Relaxed structures from a DFT study of an O vacancy near the interface of amorphous SiO2 on amorphous InGaZnO4 (model 2)

They can include metastable forms and reference structures, such as a clean host or a free molecule. Learned potentials proposed many of the starting structures, and made any amorphous part.

A periodic cell (Ga20In20O149Si35Zn20, charge +1, net moment 1 μB), relaxed in r2SCAN:
244
Lattice="11 0 0 0 11 0 0 0 26.7144" pbc="T T T"
O 4.833 3.215 0.007
O 1.359 7.042 0.026
In 0.055 8.975 0.065
O 7.025 1.538 0.244
O 3.484 9.102 0.179
Zn 8.977 1.014 0.258
Zn 10.507 3.4 0.514
O 7.349 4.091 0.483
O 6.667 7.033 0.677
O 6.862 9.646 0.929
O 9.781 10.399 1.009
O 9.705 7.355 1.131
Ga 2.508 10.569 1.161
Zn 2.794 7.672 1.356
Zn 6.037 0.398 1.454
Zn 0.221 6.202 1.579
Zn 2.108 2.657 1.683
O 3.94 6.232 1.73
O 9.395 2.358 1.774
O 1.419 9.149 1.84
O 4.191 0.056 1.853
O 0.718 4.226 1.869
O 1.518 0.89 2.156
In 8.559 9.144 2.23
Zn 10.486 0.762 2.514
In 5.776 6.566 2.522
In 7.729 3.395 2.553
O 3.231 3.316 3.033
O 1.425 6.771 3.009
O 6.448 1.8 3.171
In 2.907 5.322 3.341
O 7.528 7.633 3.29
O 6.315 4.718 3.351
Ga 4.469 10.22 3.495
O 8.881 10.816 3.505
O 9.099 4.692 3.641
Ga 1.516 8.512 3.716
In 10.99 3.761 3.829
O 3.465 8.714 3.753
O 6.286 10.155 3.76
Zn 4.673 2.378 3.894
Zn 1.842 0.869 4.266
O 0.109 1.763 4.256
Ga 8.596 6.391 4.281
Ga 7.285 0.649 4.447
O 3.783 0.607 4.514
O 4.497 6.281 4.465
O 0.866 10.019 4.628
O 10.089 7.269 4.754
O 1.523 4.686 5.147
Ga 5.779 4.992 5.147
Zn 6.894 8.71 5.061
Zn 9.995 0.106 5.158
O 8.602 1.526 5.513
O 4.518 3.586 5.543
O 7.094 6.527 5.513
Ga 3.783 7.723 5.512
O 1.859 7.793 5.637
O 5.112 8.997 6.024
O 8.291 9.733 6.047
O 6.178 0.94 6.197
Ga 2.749 3.612 6.15
In 0.275 6.365 6.181
O 2.354 1.805 6.336
O 7.021 4.154 6.348
In 4.272 0.092 6.519
Ga 1.038 9.479 6.471
In 9.089 3.204 6.618
O 9.504 5.272 6.906
O 10.923 10.984 6.92
O 4.223 6.692 7.076
Zn 6.13 2.662 7.24
Ga 7.727 5.791 7.173
Zn 7.817 0.364 7.304
O 2.64 9.933 7.279
Ga 0.899 1.418 7.453
O 10.796 8.34 7.483
Ga 8.954 8.825 7.505
O 10.937 2.987 7.587
Zn 5.731 7.892 7.601
O 2.762 4.152 7.946
O 7.708 7.525 7.944
O 8.03 2.186 8.182
O 1.147 6.136 8.164
Ga 3.08 6.109 8.367
O 4.442 0.629 8.585
Zn 0.786 4.29 8.71
Zn 3.38 2.468 8.849
O 8.307 10.042 8.798
O 7.244 5.208 8.943
O 5.405 3.07 8.969
O 1.7 1.365 9.118
Ga 0.596 7.766 9.219
O 5.285 8.756 9.202
In 3.457 9.766 9.203
O 2.547 7.744 9.549
O 4.231 5.791 9.813
Ga 8.576 2.558 9.902
Ga 5.692 4.647 9.87
Ga 8.663 5.888 9.94
O 10.117 7.013 10.004
Zn 9.737 10.474 10.057
O 9.966 1.391 10.154
O 0.384 9.435 10.167
In 6.939 8.893 10.39
In 5.268 1.323 10.457
Ga 0.677 1.911 10.525
O 9.25 4.204 10.508
O 1.032 3.78 10.718
O 3.691 2.646 10.825
O 7.295 2.002 11.136
O 7.83 7.035 11.145
Ga 3.737 7.09 11.148
O 3.418 10.627 11.087
O 5.998 10.58 11.382
Ga 2.726 3.906 11.634
O 8.633 9.676 11.574
O 5.994 4.7 11.685
In 1.528 10.081 11.781
O 5.328 7.851 11.935
Zn 10.519 4.551 11.983
O 0.884 1.082 12.128
O 3.006 5.664 12.213
In 9.637 7.902 12.17
O 2.728 8.261 12.281
In 7.507 0.295 12.577
Zn 6.978 3.347 12.642
O 10.836 6.294 12.645
In 6.693 6.354 12.799
In 4.373 9.655 12.778
Zn 1.465 7.053 13.169
O 0.305 9.002 13.337
O 2.524 3.41 13.395
O 6.157 1.885 13.546
O 8.078 4.686 13.582
O 10.351 3.433 13.665
O 8.216 7.5 13.812
O 2.422 10.475 13.827
O 8.959 0.697 13.873
In 0.95 2.05 13.931
O 5.637 10.505 14.184
In 3.426 5.046 14.258
O 5.258 6.155 14.4
Si 1.123 9.824 14.514
Si 9.172 4.059 14.629
Si 5.598 1.014 14.797
O 0.151 0.047 15.01
O 2.139 6.491 15.066
Si 9.507 10.944 15.161
O 4.124 1.512 15.261
Si 8.173 8.055 15.331
O 8.975 9.443 15.31
O 8.331 2.982 15.494
O 4.018 8.202 15.576
Si 5.293 7.202 15.675
O 6.591 8.124 15.707
O 1.636 2.491 15.758
O 9.859 5.01 15.772
O 1.432 8.901 15.793
Si 2.518 7.743 16.05
O 6.574 1.143 16.095
Si 3.159 2.421 16.166
O 3.882 3.986 16.152
O 9.16 0.71 16.53
Si 7.981 1.809 16.54
O 8.813 7.2 16.524
O 5.118 6.217 16.949
Si 9.392 5.819 17.104
Si 4.669 4.742 17.424
O 2.579 7.485 17.627
O 3.177 1.988 17.705
O 5.931 3.871 17.84
O 8.26 5.019 17.936
O 7.973 2.37 18.049
O 10.55 6.19 18.171
O 0.757 0.807 18.412
Si 7.401 3.792 18.527
O 3.654 4.838 18.651
Si 2.018 1.8 18.81
Si 2.589 7.929 19.185
O 1.387 3.206 19.293
O 9.861 9.81 19.266
O 3.005 9.471 19.425
Si 10.868 0.072 19.569
Si 10.859 6.58 19.721
O 1.135 7.564 19.762
O 2.892 1.104 19.986
O 3.654 7.058 20.015
O 7.344 3.813 20.132
Si 3.808 5.467 20.146
O 9.96 1.173 20.364
O 0.135 5.189 20.526
O 9.697 7.461 20.451
Si 2.576 10.612 20.509
Si 9.294 9.024 20.616
O 0.978 10.505 20.621
Si 1.262 4.028 20.681
O 5.269 5.253 20.725
O 2.668 4.761 21.038
O 7.706 9.084 20.995
Si 6.505 4.457 21.356
Si 9.4 0.629 21.793
O 0.987 2.932 21.841
O 9.835 10.019 21.842
O 7.774 0.584 21.876
O 3.241 10.485 21.945
O 7.422 5.51 22.137
Si 7.258 10.062 22.242
O 5.89 3.303 22.299
O 5.679 9.868 22.402
O 10.036 1.544 22.961
Si 4.404 10.626 23.032
Si 0.452 2.296 23.212
O 8.797 7.487 23.333
O 4.909 1.116 23.389
O 9.669 5.095 23.392
Si 8.277 5.947 23.424
Si 5.345 2.64 23.644
O 7.913 9.844 23.729
O 1.389 1.248 24.047
O 3.985 3.344 24.241
O 0.417 3.487 24.299
O 0.986 6.013 24.377
Si 8.889 8.724 24.372
O 3.788 9.954 24.362
Si 10.782 4.935 24.521
O 6.509 2.832 24.774
O 7.499 5.69 24.787
O 3.231 7.375 24.908
O 10.357 9.112 24.86
Si 3.971 8.747 25.403
Si 2.127 6.339 25.475
O 5.572 8.519 25.459
Si 1.21 1.252 25.669
Si 3.518 3.498 25.775
O 8.132 8.272 25.777
O 2.816 4.937 25.975
O 10.179 4.954 26.063
O 10.754 1.743 26.206
O 2.381 2.364 26.292
O 1.538 10.796 26.278
Si 6.446 2.976 26.389
In 8.367 6.015 26.6
Si 6.714 8.443 26.563

A periodic cell (Ga20In20O149Si35Zn20, charge +2), relaxed in r2SCAN:
244
Lattice="11 0 0 0 11 0 0 0 26.7144" pbc="T T T"
O 4.727 3.166 0.004
In 0.076 9.113 0.06
O 6.899 1.443 0.186
O 3.439 9.029 0.234
Zn 8.896 0.967 0.31
Zn 10.49 3.301 0.502
O 7.249 3.969 0.547
Zn 5.648 0.206 0.805
O 6.644 6.955 0.807
O 6.668 9.566 0.853
O 9.58 10.275 1.05
Ga 2.438 10.477 1.25
Zn 0.345 5.952 1.361
Zn 2.82 7.627 1.52
O 9.485 6.522 1.556
O 9.312 2.344 1.746
Zn 2.205 2.54 1.667
O 3.953 6.076 1.656
O 4.117 0.099 1.826
O 0.804 4.039 1.811
O 1.268 9.089 1.896
O 1.466 0.831 2.177
In 8.125 9.546 2.438
Zn 10.48 0.859 2.574
In 5.623 6.792 2.648
In 7.749 3.509 2.654
O 1.467 6.663 2.844
O 3.175 3.18 3.156
In 2.943 5.221 3.268
O 4.055 8.474 3.304
O 6.558 5.054 3.444
Ga 9.065 6.504 3.394
O 7.605 7.736 3.43
Ga 4.643 10.194 3.434
O 6.506 2.073 3.465
O 8.937 0.058 3.576
O 9.281 4.654 3.709
Ga 0.917 8.299 3.71
O 6.469 10.272 3.736
In 0.151 3.765 3.823
Zn 4.681 2.359 4.033
Zn 1.882 0.855 4.278
O 0.16 1.81 4.3
O 10.359 7.384 4.404
O 3.833 0.498 4.478
O 4.419 6.178 4.465
Ga 7.326 0.82 4.562
O 0.811 10.03 4.59
O 1.555 4.737 5.142
Zn 10.053 0.133 5.223
Ga 5.834 5.094 5.201
Zn 6.943 8.682 5.193
Ga 3.753 7.734 5.319
O 1.866 7.849 5.384
O 4.587 3.641 5.619
O 8.685 1.515 5.691
O 5.025 9.059 5.83
O 6.617 6.767 6.056
O 8.378 9.669 6.074
O 6.23 0.97 6.237
Ga 2.791 3.67 6.177
In 0.319 6.434 6.177
O 2.396 1.846 6.267
O 7.142 4.212 6.276
Ga 1.131 9.559 6.428
In 4.335 0.083 6.515
In 9.128 3.285 6.628
O 9.564 5.355 6.638
O 0.014 0.033 6.94
O 3.917 6.791 6.978
Zn 6.178 2.764 7.219
Ga 7.814 5.864 7.158
O 2.716 9.925 7.256
Zn 7.892 0.447 7.381
Ga 0.951 1.506 7.433
Zn 5.541 7.75 7.439
O 10.957 8.377 7.4
O 10.995 3.083 7.52
Ga 9.121 8.893 7.557
O 2.742 4.183 7.962
O 8.047 2.309 8.205
O 1.096 6.165 8.188
O 8.395 7.351 8.211
Ga 3.02 6.114 8.38
O 4.479 0.651 8.571
Zn 0.713 4.339 8.801
O 8.396 10.117 8.78
Zn 3.414 2.52 8.869
O 5.407 3.133 8.935
O 7.26 5.271 8.899
O 5.475 8.803 8.957
O 1.736 1.462 9.09
Ga 0.673 7.867 9.246
In 3.581 9.747 9.178
O 2.596 7.781 9.55
Ga 5.743 4.719 9.831
O 4.27 5.854 9.754
Ga 8.76 6.151 9.771
Ga 8.634 2.717 9.904
O 0.487 9.609 10.031
O 9.997 1.502 10.136
Zn 9.787 10.574 10.101
O 10.345 7.092 10.227
O 9.411 4.392 10.288
In 6.991 8.937 10.346
In 5.364 1.397 10.407
Ga 0.723 1.944 10.529
O 1.081 3.809 10.746
O 3.741 2.634 10.838
O 7.359 2.11 11.127
O 7.88 7.108 11.107
O 3.469 10.575 11.057
Ga 3.743 7.079 11.155
O 6.061 10.634 11.29
O 8.686 9.725 11.553
Ga 2.777 3.887 11.658
O 6.003 4.75 11.652
In 1.566 10.088 11.746
O 5.346 7.902 11.837
Zn 10.525 4.659 11.926
O 0.933 1.093 12.112
O 3.052 5.649 12.207
In 9.666 7.928 12.227
O 2.733 8.234 12.291
In 7.534 0.335 12.548
Zn 6.95 3.396 12.661
In 6.718 6.4 12.748
O 10.804 6.29 12.831
In 4.383 9.656 12.771
Zn 1.475 7.037 13.189
O 0.32 9.048 13.285
O 2.557 3.406 13.414
O 6.144 1.898 13.51
O 8.084 4.736 13.546
O 10.34 3.462 13.605
O 8.993 0.712 13.842
O 8.183 7.564 13.8
O 2.462 10.464 13.797
In 0.927 2.088 13.911
O 5.685 10.512 14.127
In 3.457 5.045 14.274
O 5.273 6.2 14.361
Si 1.149 9.837 14.482
Si 9.177 4.089 14.588
Si 5.611 1.014 14.77
O 0.177 0.055 14.983
O 2.175 6.482 15.083
Si 9.532 10.964 15.139
O 4.135 1.472 15.262
Si 8.176 8.083 15.337
O 8.978 9.472 15.311
O 8.312 3.003 15.425
O 4.033 8.217 15.591
O 1.632 2.452 15.745
Si 5.301 7.206 15.672
O 1.438 8.893 15.749
O 9.857 4.995 15.77
O 6.603 8.12 15.752
O 6.602 1.144 16.054
Si 2.531 7.752 16.054
Si 3.152 2.372 16.163
O 3.878 3.939 16.15
O 9.195 0.759 16.494
Si 7.998 1.839 16.495
O 8.862 7.215 16.494
O 5.091 6.182 16.913
Si 9.38 5.817 17.091
Si 4.644 4.716 17.418
O 2.564 7.518 17.637
O 3.145 1.921 17.702
O 5.9 3.855 17.87
O 8.205 5.054 17.904
O 7.986 2.405 18.004
O 10.521 6.149 18.191
O 0.731 0.74 18.459
Si 7.388 3.805 18.514
O 3.611 4.824 18.63
Si 2.002 1.736 18.824
Si 2.561 7.904 19.209
O 1.368 3.145 19.3
O 9.845 9.743 19.33
O 2.974 9.437 19.501
Si 10.84 0.019 19.62
Si 10.838 6.528 19.74
O 1.106 7.521 19.776
O 2.877 1.059 20.015
O 3.622 7.017 20.028
O 7.352 3.809 20.127
Si 3.778 5.426 20.134
O 9.902 1.099 20.413
O 0.122 5.133 20.541
O 9.678 7.391 20.501
Si 2.546 10.582 20.573
Si 1.248 3.971 20.683
O 5.245 5.204 20.699
Si 9.274 8.952 20.671
O 0.948 10.49 20.698
O 2.656 4.7 21.037
O 7.683 9.003 21.063
Si 6.475 4.416 21.342
Si 9.374 0.551 21.85
O 0.973 2.876 21.852
O 9.804 9.941 21.913
O 7.753 0.498 21.991
O 3.194 10.46 22.027
O 7.353 5.464 22.181
O 5.851 3.252 22.281
Si 7.228 9.971 22.311
O 5.641 9.826 22.452
O 10.025 1.479 23.001
Si 4.379 10.595 23.087
Si 0.444 2.229 23.216
O 4.87 1.092 23.444
O 9.573 4.92 23.435
O 8.821 7.35 23.431
Si 8.221 5.835 23.476
Si 5.288 2.629 23.635
O 7.837 9.686 23.813
O 1.373 1.17 24.062
O 3.92 3.341 24.224
O 0.428 3.412 24.322
O 0.884 5.973 24.353
Si 8.853 8.602 24.447
Si 10.734 4.84 24.523
O 3.832 9.941 24.467
O 6.432 2.843 24.786
O 7.421 5.6 24.837
O 3.117 7.37 24.889
O 10.309 9.072 24.91
Si 3.929 8.668 25.445
Si 2.017 6.333 25.45
O 5.512 8.307 25.491
Si 1.173 1.199 25.674
Si 3.429 3.49 25.748
O 8.145 8.12 25.885
O 2.7 4.918 25.957
O 10.163 4.865 26.077
O 10.703 1.627 26.223
O 2.329 2.318 26.29
O 1.517 10.747 26.321
Si 6.34 2.922 26.398
Si 6.674 8.268 26.58
In 8.251 5.792 26.674
O 1.246 7.067 26.704

A periodic cell (Ga20In20O149Si35Zn20), relaxed in r2SCAN:
244
Lattice="11 0 0 0 11 0 0 0 26.7144" pbc="T T T"
In 8.467 5.873 0.149
In 10.976 9.001 0.065
O 7 1.512 0.211
O 3.5 9.031 0.158
Zn 9.037 1.153 0.257
Zn 10.741 3.506 0.592
O 7.278 4.018 0.589
O 6.7 6.942 0.745
O 6.774 9.525 0.902
Zn 5.903 0.237 1.05
O 9.733 10.514 1.005
Ga 2.529 10.498 1.113
Zn 2.62 7.541 1.24
O 9.666 7.708 1.263
Zn 2.357 2.522 1.73
O 3.92 6.223 1.683
O 4.212 0.036 1.803
O 9.523 2.445 1.796
O 1.401 9.157 1.808
O 1.024 4.055 1.998
O 1.609 0.828 2.165
In 8.447 9.217 2.267
Zn 10.618 6.482 2.424
Zn 10.55 0.709 2.46
In 7.823 3.373 2.624
In 5.688 6.646 2.575
O 1.428 6.816 2.933
O 3.518 3.313 2.974
In 2.805 5.233 3.185
O 6.544 1.927 3.349
O 7.439 7.628 3.439
Ga 4.537 10.233 3.468
O 8.907 10.807 3.536
O 6.727 5.047 3.605
Ga 1.589 8.567 3.642
O 3.498 8.731 3.697
In 0.058 3.591 3.776
Ga 8.512 5.98 3.761
O 6.338 10.151 3.763
Zn 4.775 2.367 4.041
O 0.135 1.624 4.246
Zn 1.893 0.812 4.279
O 9.124 4.073 4.328
O 4.411 6.239 4.409
O 3.834 0.596 4.5
Ga 7.321 0.626 4.457
O 10.016 6.791 4.493
O 0.886 10 4.617
O 1.524 4.631 5.071
Zn 6.866 8.645 5.122
Zn 10.055 0.077 5.152
Ga 5.711 5.129 5.315
Ga 3.694 7.697 5.452
O 1.772 7.77 5.545
O 8.608 1.345 5.637
O 4.552 3.626 5.608
O 5.001 8.995 5.964
Ga 2.743 3.608 6.131
In 0.229 6.33 6.142
O 6.616 6.719 6.121
O 8.278 9.574 6.099
O 6.157 0.948 6.226
O 2.335 1.791 6.274
In 9.022 3.241 6.396
O 7.034 4.212 6.379
In 4.286 0.051 6.517
Ga 1.066 9.471 6.465
O 10.958 10.963 6.929
O 3.947 6.659 7.031
O 9.53 5.283 7.116
Zn 7.845 0.389 7.297
Zn 6.128 2.688 7.251
Ga 7.717 5.784 7.308
O 2.662 9.881 7.27
Ga 0.868 1.472 7.414
O 10.868 3.008 7.414
Zn 5.537 7.73 7.494
O 10.85 8.317 7.453
Ga 9.028 8.834 7.573
O 2.777 4.103 7.894
O 8.022 2.268 8.122
O 1.042 6.087 8.193
O 8.188 7.389 8.339
Ga 2.945 5.939 8.365
O 4.402 0.613 8.584
Zn 10.973 4.492 8.669
O 8.35 10.117 8.787
Zn 3.318 2.494 8.859
O 5.382 3.061 8.989
O 1.645 1.423 9.088
O 7.163 5.239 9.055
O 5.394 8.732 9.051
Ga 0.637 7.813 9.233
In 3.515 9.71 9.177
O 2.549 7.745 9.554
Ga 8.578 2.696 9.803
O 4.136 5.744 9.815
Ga 8.685 6.17 9.807
Ga 5.629 4.641 9.911
O 0.473 9.568 10.044
Zn 9.809 10.572 10.02
O 9.467 4.381 10.147
O 9.939 1.505 10.166
O 10.302 7.061 10.237
In 7.01 8.951 10.298
In 5.26 1.343 10.418
Ga 0.672 1.991 10.518
O 3.67 2.639 10.839
O 1.024 3.809 10.835
O 7.332 2.154 11.094
Ga 3.673 7.083 11.13
O 3.471 10.592 11.061
O 7.856 7.124 11.171
O 6.075 10.627 11.31
O 8.709 9.74 11.526
Ga 2.726 3.916 11.655
O 5.893 4.742 11.742
In 1.547 10.116 11.742
Zn 10.563 4.68 11.907
O 5.28 7.867 11.864
O 0.891 1.103 12.101
O 2.963 5.687 12.24
In 9.643 7.947 12.24
O 2.688 8.268 12.285
In 7.617 0.402 12.439
Zn 6.915 3.395 12.664
In 6.67 6.417 12.767
In 4.381 9.65 12.758
O 10.762 6.303 12.853
Zn 1.447 7.05 13.178
O 0.286 9.066 13.305
O 2.594 3.414 13.428
O 6.18 1.843 13.485
O 8.069 4.743 13.528
O 10.332 3.473 13.609
O 8.15 7.587 13.827
O 2.427 10.497 13.801
O 8.976 0.74 13.85
In 0.944 2.108 13.888
O 5.6 10.481 14.189
In 3.452 5.083 14.263
O 5.269 6.222 14.41
Si 1.123 9.86 14.486
Si 9.166 4.109 14.575
Si 5.609 0.998 14.756
O 0.157 0.077 15.003
O 2.16 6.506 15.091
Si 9.513 10.998 15.147
O 4.151 1.54 15.227
O 8.949 9.511 15.335
O 8.289 3.046 15.437
Si 8.157 8.117 15.355
O 4.018 8.243 15.611
O 1.635 2.483 15.734
O 9.847 5.029 15.749
Si 5.29 7.241 15.706
O 6.592 8.152 15.802
O 1.425 8.921 15.76
O 6.59 1.164 16.052
Si 3.162 2.42 16.133
Si 2.514 7.775 16.059
O 3.881 3.991 16.157
O 9.181 0.804 16.5
Si 7.976 1.876 16.501
O 8.864 7.25 16.504
O 5.083 6.23 16.958
Si 9.395 5.848 17.078
Si 4.646 4.752 17.433
O 2.552 7.535 17.642
O 3.173 1.958 17.668
O 5.915 3.908 17.88
O 8.234 5.084 17.909
O 7.967 2.44 18.015
O 10.557 6.18 18.157
O 0.759 0.777 18.406
Si 7.4 3.853 18.533
O 3.626 4.837 18.657
Si 2.023 1.775 18.783
Si 2.578 7.923 19.214
O 1.392 3.185 19.258
O 9.88 9.775 19.259
O 3.001 9.456 19.493
Si 10.866 0.054 19.566
Si 10.852 6.55 19.716
O 1.128 7.533 19.789
O 2.901 1.091 19.964
O 3.648 7.039 20.023
O 7.377 3.9 20.145
Si 3.79 5.447 20.159
O 9.932 1.141 20.348
O 9.681 7.427 20.437
O 0.116 5.146 20.502
Si 2.569 10.623 20.543
Si 9.289 8.993 20.603
O 0.97 10.523 20.642
Si 1.249 3.988 20.658
O 5.244 5.221 20.751
O 2.642 4.736 21.036
O 7.695 9.061 20.96
Si 6.493 4.449 21.395
Si 9.395 0.595 21.788
O 0.98 2.863 21.788
O 9.822 9.983 21.833
O 7.771 0.553 21.874
O 3.205 10.542 21.997
Si 7.237 10.03 22.213
O 5.894 3.227 22.266
O 7.31 5.477 22.305
O 5.647 9.89 22.321
O 10.038 1.511 22.947
Si 4.411 10.63 23.046
Si 0.46 2.262 23.187
O 9.608 5.005 23.405
O 8.789 7.425 23.374
O 4.924 1.104 23.454
Si 8.25 5.896 23.555
Si 5.345 2.642 23.65
O 7.847 9.768 23.702
O 1.391 1.223 24.034
O 3.984 3.377 24.202
O 0.455 3.479 24.233
O 0.939 6.005 24.261
Si 8.858 8.692 24.383
O 3.87 9.923 24.383
Si 10.772 4.901 24.495
O 6.497 2.87 24.786
O 3.207 7.356 24.795
O 10.306 9.173 24.839
O 7.596 5.671 24.985
Si 2.048 6.38 25.38
O 5.565 8.337 25.449
Si 3.981 8.665 25.38
Si 1.228 1.266 25.663
Si 3.482 3.542 25.73
O 8.14 8.244 25.795
O 2.746 4.968 25.908
O 10.246 4.915 26.052
O 10.807 1.823 26.216
O 2.41 2.362 26.256
O 1.545 10.805 26.263
Si 6.401 2.975 26.408
Si 6.716 8.29 26.549
O 1.282 7.152 26.575
O 4.788 3.237 26.691

A periodic cell (Ga20In20O149Si35Zn20, charge +2), relaxed in r2SCAN:
244
Lattice="11 0 0 0 11 0 0 0 26.7144" pbc="T T T"
O 4.817 3.297 0.007
In 10.987 8.949 0.084
O 3.491 9.06 0.201
Zn 9.06 1.119 0.282
O 7.023 1.588 0.305
O 7.324 4.12 0.547
Zn 10.762 3.504 0.571
O 6.753 6.971 0.796
O 6.803 9.558 0.915
Zn 5.889 0.257 1.009
O 9.735 10.445 1.04
Ga 2.506 10.514 1.135
O 9.59 7.532 1.25
Zn 2.675 7.558 1.266
Zn 2.396 2.507 1.699
O 4.013 6.246 1.671
O 4.198 0.112 1.792
O 9.519 2.434 1.809
O 1.361 9.171 1.833
O 1.091 4.049 1.924
O 1.597 0.844 2.22
In 8.463 9.181 2.3
Zn 10.558 0.717 2.467
In 7.828 3.473 2.532
Zn 10.662 6.628 2.538
In 5.773 6.613 2.626
O 1.505 6.837 2.949
O 3.525 3.304 2.983
O 9.44 4.923 3.091
In 2.842 5.228 3.099
O 6.582 2.073 3.416
Ga 4.521 10.307 3.449
O 7.477 7.651 3.547
O 8.906 10.813 3.554
In 0.051 3.672 3.682
O 6.861 5.069 3.749
Ga 1.601 8.624 3.66
O 3.522 8.778 3.66
O 6.327 10.23 3.747
Zn 4.773 2.397 4.087
Zn 1.877 0.925 4.316
O 0.073 1.75 4.253
Ga 8.538 6.149 4.306
Ga 7.332 0.698 4.429
O 4.44 6.234 4.372
O 10.105 7.203 4.443
O 3.84 0.639 4.542
O 0.918 10.097 4.627
O 1.458 4.704 5.047
Zn 10.062 0.116 5.134
Zn 6.834 8.766 5.123
Ga 5.662 5.104 5.351
Ga 3.714 7.704 5.382
O 1.821 7.853 5.517
O 8.626 1.423 5.597
O 4.466 3.663 5.646
O 9.249 5.265 6.021
O 5.008 8.985 5.955
Ga 2.66 3.696 6.143
In 0.264 6.427 6.05
O 6.591 6.693 6.116
O 6.201 0.913 6.232
O 2.222 1.896 6.225
O 8.265 9.591 6.151
O 6.965 4.106 6.419
In 4.332 0.02 6.524
Ga 1.087 9.568 6.467
In 8.968 3.165 6.577
O 10.92 0.041 6.915
O 3.94 6.616 6.951
Ga 7.698 5.714 7.226
Zn 7.838 0.287 7.327
Zn 6.098 2.593 7.316
O 2.677 9.945 7.283
Ga 0.805 1.552 7.4
O 10.918 8.397 7.418
O 10.82 3.14 7.498
Zn 5.498 7.697 7.48
Ga 9.07 8.766 7.561
O 2.634 4.157 7.957
O 0.969 6.125 8.092
O 8.654 7.06 8.105
O 7.997 2.16 8.204
Ga 2.929 6.074 8.354
O 4.436 0.635 8.58
Zn 0.631 4.324 8.814
O 8.328 9.937 8.822
Zn 3.341 2.497 8.854
O 1.624 1.509 9.042
O 5.341 3.095 8.994
O 7.175 5.277 8.985
O 5.412 8.723 9.014
Ga 0.607 7.849 9.216
In 3.533 9.719 9.183
O 2.524 7.728 9.476
O 4.176 5.808 9.758
Ga 8.761 6.108 9.807
Ga 8.582 2.652 9.892
Ga 5.655 4.685 9.876
O 0.452 9.593 10.028
Zn 9.729 10.515 10.094
O 9.944 1.446 10.152
O 9.383 4.338 10.252
O 10.345 7.061 10.275
In 6.927 8.923 10.411
In 5.265 1.368 10.457
Ga 0.666 1.928 10.535
O 3.626 2.596 10.836
O 1.017 3.801 10.756
O 7.301 2.098 11.128
Ga 3.704 7.051 11.145
O 7.855 7.09 11.104
O 3.434 10.565 11.054
O 6.012 10.622 11.327
O 8.643 9.712 11.591
Ga 2.715 3.883 11.667
O 5.918 4.731 11.695
In 1.522 10.08 11.742
Zn 10.491 4.644 11.931
O 5.306 7.879 11.852
O 0.91 1.088 12.117
O 2.998 5.644 12.217
In 9.64 7.916 12.249
O 2.685 8.222 12.243
In 7.507 0.336 12.559
Zn 6.919 3.383 12.668
In 6.691 6.381 12.758
In 4.337 9.636 12.791
O 10.761 6.267 12.859
Zn 1.443 7.016 13.182
O 0.292 9.033 13.289
O 2.526 3.405 13.424
O 6.109 1.883 13.508
O 8.07 4.729 13.516
O 10.315 3.452 13.605
O 8.979 0.743 13.83
O 8.146 7.557 13.801
O 2.436 10.438 13.789
In 0.902 2.085 13.923
O 5.645 10.503 14.142
In 3.433 5.045 14.282
O 5.252 6.198 14.365
Si 1.119 9.826 14.483
Si 9.155 4.096 14.581
Si 5.58 1.007 14.777
O 0.153 0.055 14.971
O 2.153 6.489 15.082
Si 9.505 10.983 15.126
O 4.106 1.477 15.259
Si 8.148 8.097 15.332
O 8.931 9.496 15.277
O 8.276 3.022 15.419
O 4.008 8.228 15.557
O 9.837 5.015 15.748
Si 5.276 7.215 15.668
O 1.613 2.457 15.754
O 6.579 8.127 15.755
O 1.409 8.894 15.755
O 6.58 1.153 16.052
O 3.865 3.953 16.148
Si 2.514 7.76 16.053
Si 3.136 2.387 16.166
O 9.175 0.779 16.48
Si 7.974 1.857 16.494
O 8.861 7.243 16.48
O 5.057 6.203 16.912
Si 9.381 5.843 17.076
Si 4.632 4.731 17.42
O 2.579 7.548 17.634
O 3.154 1.953 17.704
O 5.903 3.884 17.852
O 8.208 5.079 17.886
O 7.975 2.428 17.998
O 10.53 6.183 18.162
O 0.745 0.775 18.436
Si 7.389 3.836 18.505
O 3.611 4.832 18.64
Si 2.006 1.772 18.823
Si 2.579 7.93 19.212
O 1.369 3.181 19.289
O 9.852 9.791 19.291
O 2.997 9.46 19.511
Si 10.854 0.055 19.598
Si 10.84 6.563 19.717
O 1.121 7.539 19.764
O 2.879 1.093 20.009
O 3.645 7.037 20.016
O 7.363 3.858 20.113
Si 3.777 5.444 20.143
O 9.935 1.149 20.392
O 0.103 5.165 20.514
O 9.678 7.439 20.456
Si 9.276 9 20.631
Si 2.554 10.615 20.571
Si 1.233 4.008 20.674
O 5.232 5.197 20.723
O 0.956 10.507 20.669
O 2.634 4.746 21.035
O 7.683 9.063 20.999
Si 6.502 4.455 21.347
Si 9.39 0.601 21.824
O 0.957 2.914 21.837
O 7.765 0.563 21.919
O 9.805 9.984 21.875
O 3.185 10.528 22.033
O 7.368 5.532 22.157
Si 7.225 10.042 22.238
O 5.947 3.278 22.305
O 5.636 9.901 22.359
O 10.034 1.511 22.993
Si 4.4 10.653 23.062
Si 0.445 2.282 23.216
O 4.911 1.138 23.442
O 9.6 5.012 23.408
Si 8.243 5.917 23.446
O 8.825 7.438 23.366
Si 5.365 2.663 23.655
O 7.823 9.768 23.742
O 1.399 1.251 24.055
O 4.017 3.411 24.227
O 0.42 3.479 24.301
O 0.913 6.021 24.316
Si 8.855 8.699 24.376
O 3.886 9.974 24.434
Si 10.748 4.912 24.509
O 6.515 2.844 24.812
O 7.481 5.671 24.827
O 3.178 7.399 24.83
O 10.288 9.17 24.889
Si 2.043 6.394 25.411
Si 3.962 8.702 25.41
O 5.54 8.34 25.509
Si 1.248 1.276 25.676
Si 3.506 3.571 25.746
O 8.121 8.193 25.789
O 2.752 4.987 25.932
O 10.18 4.939 26.072
O 10.823 1.808 26.263
O 2.442 2.37 26.275
O 1.547 10.815 26.286
Si 6.422 3.023 26.417
In 8.418 5.989 26.614
O 1.292 7.151 26.633
Si 6.707 8.316 26.579
